Relaxed structures from a DFT study of Cr on Sc's site in Al3Sc (Pm-3m)

They can include metastable forms and reference structures, such as a clean host or a free molecule. Learned potentials proposed many of the starting structures, and made any amorphous part.

A periodic cell (Al81CrSc26, net moment 2.5 μB), relaxed in PBEsol:
108
Lattice="12.2129 0 0 0 12.2129 0 0 0 12.2129" pbc="T T T"
Cr 0 0 0
Sc 4.092 0 0
Sc 8.121 0 0
Al 1.988 1.988 0
Al 6.106 2.037 0
Al 10.224 1.988 0
Sc 0 4.092 0
Sc 4.065 4.065 0
Sc 8.147 4.065 0
Al 2.037 6.106 0
Al 6.106 6.106 0
Al 10.176 6.106 0
Sc 0 8.121 0
Sc 4.065 8.147 0
Sc 8.147 8.147 0
Al 1.988 10.224 0
Al 6.106 10.176 0
Al 10.224 10.224 0
Al 1.988 0 1.988
Al 6.106 0 2.037
Al 10.224 0 1.988
Al 0 1.988 1.988
Al 4.056 2.028 2.028
Al 8.157 2.028 2.028
Al 2.028 4.056 2.028
Al 6.106 4.073 2.033
Al 10.185 4.056 2.028
Al 0 6.106 2.037
Al 4.073 6.106 2.033
Al 8.14 6.106 2.033
Al 6.106 8.14 2.033
Al 2.028 8.157 2.028
Al 10.185 8.157 2.028
Al 0 10.224 1.988
Al 4.056 10.185 2.028
Al 8.157 10.185 2.028
Sc 0 0 4.092
Sc 4.065 0 4.065
Sc 8.147 0 4.065
Al 2.028 2.028 4.056
Al 6.106 2.033 4.073
Al 10.185 2.028 4.056
Sc 0 4.065 4.065
Sc 4.064 4.064 4.064
Sc 8.149 4.064 4.064
Al 2.033 6.106 4.073
Al 6.106 6.106 4.065
Al 10.18 6.106 4.073
Sc 0 8.147 4.065
Sc 4.064 8.149 4.064
Sc 8.149 8.149 4.064
Al 2.028 10.185 4.056
Al 6.106 10.18 4.073
Al 10.185 10.185 4.056
Al 2.037 0 6.106
Al 6.106 0 6.106
Al 10.176 0 6.106
Al 0 2.037 6.106
Al 4.073 2.033 6.106
Al 8.14 2.033 6.106
Al 2.033 4.073 6.106
Al 6.106 4.065 6.106
Al 10.18 4.073 6.106
Al 0 6.106 6.106
Al 4.065 6.106 6.106
Al 8.148 6.106 6.106
Al 2.033 8.14 6.106
Al 6.106 8.148 6.106
Al 10.18 8.14 6.106
Al 0 10.176 6.106
Al 4.073 10.18 6.106
Al 8.14 10.18 6.106
Sc 0 0 8.121
Sc 4.065 0 8.147
Sc 8.147 0 8.147
Al 6.106 2.033 8.14
Sc 0 4.065 8.147
Sc 4.064 4.064 8.149
Sc 8.149 4.064 8.149
Al 2.033 6.106 8.14
Al 6.106 6.106 8.148
Al 10.18 6.106 8.14
Sc 0 8.147 8.147
Sc 4.064 8.149 8.149
Sc 8.149 8.149 8.149
Al 6.106 10.18 8.14
Al 2.028 2.028 8.157
Al 10.185 2.028 8.157
Al 2.028 10.185 8.157
Al 10.185 10.185 8.157
Al 1.988 0 10.224
Al 6.106 0 10.176
Al 10.224 0 10.224
Al 0 1.988 10.224
Al 4.056 2.028 10.185
Al 8.157 2.028 10.185
Al 2.028 4.056 10.185
Al 6.106 4.073 10.18
Al 10.185 4.056 10.185
Al 0 6.106 10.176
Al 4.073 6.106 10.18
Al 8.14 6.106 10.18
Al 6.106 8.14 10.18
Al 2.028 8.157 10.185
Al 10.185 8.157 10.185
Al 0 10.224 10.224
Al 4.056 10.185 10.185
Al 8.157 10.185 10.185

A periodic cell (Al81CrSc26, net moment 3.1 μB), relaxed in r2SCAN:
108
Lattice="12.2589 0 0 0 12.2589 0 0 0 12.2589" pbc="T T T"
Cr 0 0 0
Sc 4.107 0 0
Sc 8.152 0 0
Al 2.004 2.004 0
Al 6.129 2.046 0
Al 10.255 2.004 0
Sc 0 4.107 0
Sc 4.083 4.083 0
Sc 8.176 4.083 0
Al 2.046 6.129 0
Al 6.129 6.129 0
Al 10.213 6.129 0
Sc 0 8.152 0
Sc 4.083 8.176 0
Sc 8.176 8.176 0
Al 6.129 10.213 0
Al 2.004 10.255 0
Al 10.255 10.255 0
Al 2.004 0 2.004
Al 6.129 0 2.046
Al 10.255 0 2.004
Al 0 2.004 2.004
Al 4.073 2.037 2.037
Al 8.186 2.037 2.037
Al 2.037 4.073 2.037
Al 6.129 4.088 2.042
Al 10.222 4.073 2.037
Al 0 6.129 2.046
Al 4.088 6.129 2.042
Al 8.171 6.129 2.042
Al 2.037 8.186 2.037
Al 6.129 8.171 2.042
Al 10.222 8.186 2.037
Al 4.073 10.222 2.037
Al 8.186 10.222 2.037
Al 0 10.255 2.004
Sc 0 0 4.107
Sc 4.083 0 4.083
Sc 8.176 0 4.083
Al 2.037 2.037 4.073
Al 6.129 2.042 4.088
Al 10.222 2.037 4.073
Sc 0 4.083 4.083
Sc 4.08 4.08 4.08
Sc 8.179 4.08 4.08
Al 2.042 6.129 4.088
Al 6.129 6.129 4.081
Al 10.217 6.129 4.088
Sc 0 8.176 4.083
Sc 4.08 8.179 4.08
Sc 8.179 8.179 4.08
Al 2.037 10.222 4.073
Al 6.129 10.217 4.088
Al 10.222 10.222 4.073
Al 2.046 0 6.129
Al 6.129 0 6.129
Al 10.213 0 6.129
Al 0 2.046 6.129
Al 4.088 2.042 6.129
Al 8.171 2.042 6.129
Al 2.042 4.088 6.129
Al 6.129 4.081 6.129
Al 10.217 4.088 6.129
Al 0 6.129 6.129
Al 4.081 6.129 6.129
Al 8.178 6.129 6.129
Al 2.042 8.171 6.129
Al 6.129 8.178 6.129
Al 10.217 8.171 6.129
Al 0 10.213 6.129
Al 4.088 10.217 6.129
Al 8.171 10.217 6.129
Sc 0 0 8.152
Sc 4.083 0 8.176
Sc 8.176 0 8.176
Al 2.037 2.037 8.186
Al 6.129 2.042 8.171
Al 10.222 2.037 8.186
Sc 0 4.083 8.176
Sc 4.08 4.08 8.179
Sc 8.179 4.08 8.179
Al 2.042 6.129 8.171
Al 6.129 6.129 8.178
Al 10.217 6.129 8.171
Sc 0 8.176 8.176
Sc 4.08 8.179 8.179
Sc 8.179 8.179 8.179
Al 2.037 10.222 8.186
Al 6.129 10.217 8.171
Al 10.222 10.222 8.186
Al 6.129 0 10.213
Al 4.073 2.037 10.222
Al 8.186 2.037 10.222
Al 2.037 4.073 10.222
Al 6.129 4.088 10.217
Al 10.222 4.073 10.222
Al 0 6.129 10.213
Al 4.088 6.129 10.217
Al 8.171 6.129 10.217
Al 2.037 8.186 10.222
Al 6.129 8.171 10.217
Al 10.222 8.186 10.222
Al 4.073 10.222 10.222
Al 8.186 10.222 10.222
Al 2.004 0 10.255
Al 10.255 0 10.255
Al 0 2.004 10.255
Al 0 10.255 10.255

A periodic cell (Al81CrSc26, net moment 2.8 μB), relaxed in RPBE:
108
Lattice="12.4127 0 0 0 12.4127 0 0 0 12.4127" pbc="T T T"
Cr 0 0 0
Sc 4.159 0 0
Sc 8.254 0 0
Al 2.023 2.023 0
Al 10.389 2.023 0
Al 6.206 2.072 0
Sc 4.133 4.133 0
Sc 8.28 4.133 0
Sc 0 4.159 0
Al 2.072 6.206 0
Al 6.206 6.206 0
Al 10.341 6.206 0
Sc 0 8.254 0
Sc 4.133 8.28 0
Sc 8.28 8.28 0
Al 6.206 10.341 0
Al 2.023 10.389 0
Al 10.389 10.389 0
Al 2.023 0 2.023
Al 10.389 0 2.023
Al 0 2.023 2.023
Al 0 10.389 2.023
Al 6.206 0 2.072
Al 4.123 2.062 2.062
Al 8.29 2.062 2.062
Al 2.062 4.123 2.062
Al 6.206 4.14 2.067
Al 10.351 4.123 2.062
Al 0 6.206 2.072
Al 4.14 6.206 2.067
Al 8.273 6.206 2.067
Al 2.062 8.29 2.062
Al 6.206 8.273 2.067
Al 10.351 8.29 2.062
Al 4.123 10.351 2.062
Al 8.29 10.351 2.062
Sc 4.133 0 4.133
Sc 8.28 0 4.133
Al 2.062 2.062 4.123
Al 6.206 2.067 4.14
Al 10.351 2.062 4.123
Sc 0 4.133 4.133
Sc 4.131 4.131 4.131
Sc 8.282 4.131 4.131
Al 2.067 6.206 4.14
Al 6.206 6.206 4.131
Al 10.346 6.206 4.14
Sc 0 8.28 4.133
Sc 4.131 8.282 4.131
Sc 8.282 8.282 4.131
Al 6.206 10.346 4.14
Al 2.062 10.351 4.123
Al 10.351 10.351 4.123
Sc 0 0 4.159
Al 2.072 0 6.206
Al 6.206 0 6.206
Al 10.341 0 6.206
Al 0 2.072 6.206
Al 4.14 2.067 6.206
Al 8.273 2.067 6.206
Al 2.067 4.14 6.206
Al 6.206 4.131 6.206
Al 10.346 4.14 6.206
Al 0 6.206 6.206
Al 4.131 6.206 6.206
Al 8.281 6.206 6.206
Al 2.067 8.273 6.206
Al 6.206 8.281 6.206
Al 10.346 8.273 6.206
Al 0 10.341 6.206
Al 4.14 10.346 6.206
Al 8.273 10.346 6.206
Sc 0 0 8.254
Sc 4.133 0 8.28
Sc 8.28 0 8.28
Al 2.062 2.062 8.29
Al 6.206 2.067 8.273
Al 10.351 2.062 8.29
Sc 0 4.133 8.28
Sc 4.131 4.131 8.282
Sc 8.282 4.131 8.282
Al 2.067 6.206 8.273
Al 6.206 6.206 8.281
Al 10.346 6.206 8.273
Sc 0 8.28 8.28
Sc 4.131 8.282 8.282
Sc 8.282 8.282 8.282
Al 6.206 10.346 8.273
Al 2.062 10.351 8.29
Al 10.351 10.351 8.29
Al 6.206 0 10.341
Al 6.206 4.14 10.346
Al 0 6.206 10.341
Al 4.14 6.206 10.346
Al 8.273 6.206 10.346
Al 6.206 8.273 10.346
Al 2.023 0 10.389
Al 10.389 0 10.389
Al 0 2.023 10.389
Al 4.123 2.062 10.351
Al 8.29 2.062 10.351
Al 2.062 4.123 10.351
Al 10.351 4.123 10.351
Al 2.062 8.29 10.351
Al 10.351 8.29 10.351
Al 0 10.389 10.389
Al 4.123 10.351 10.351
Al 8.29 10.351 10.351
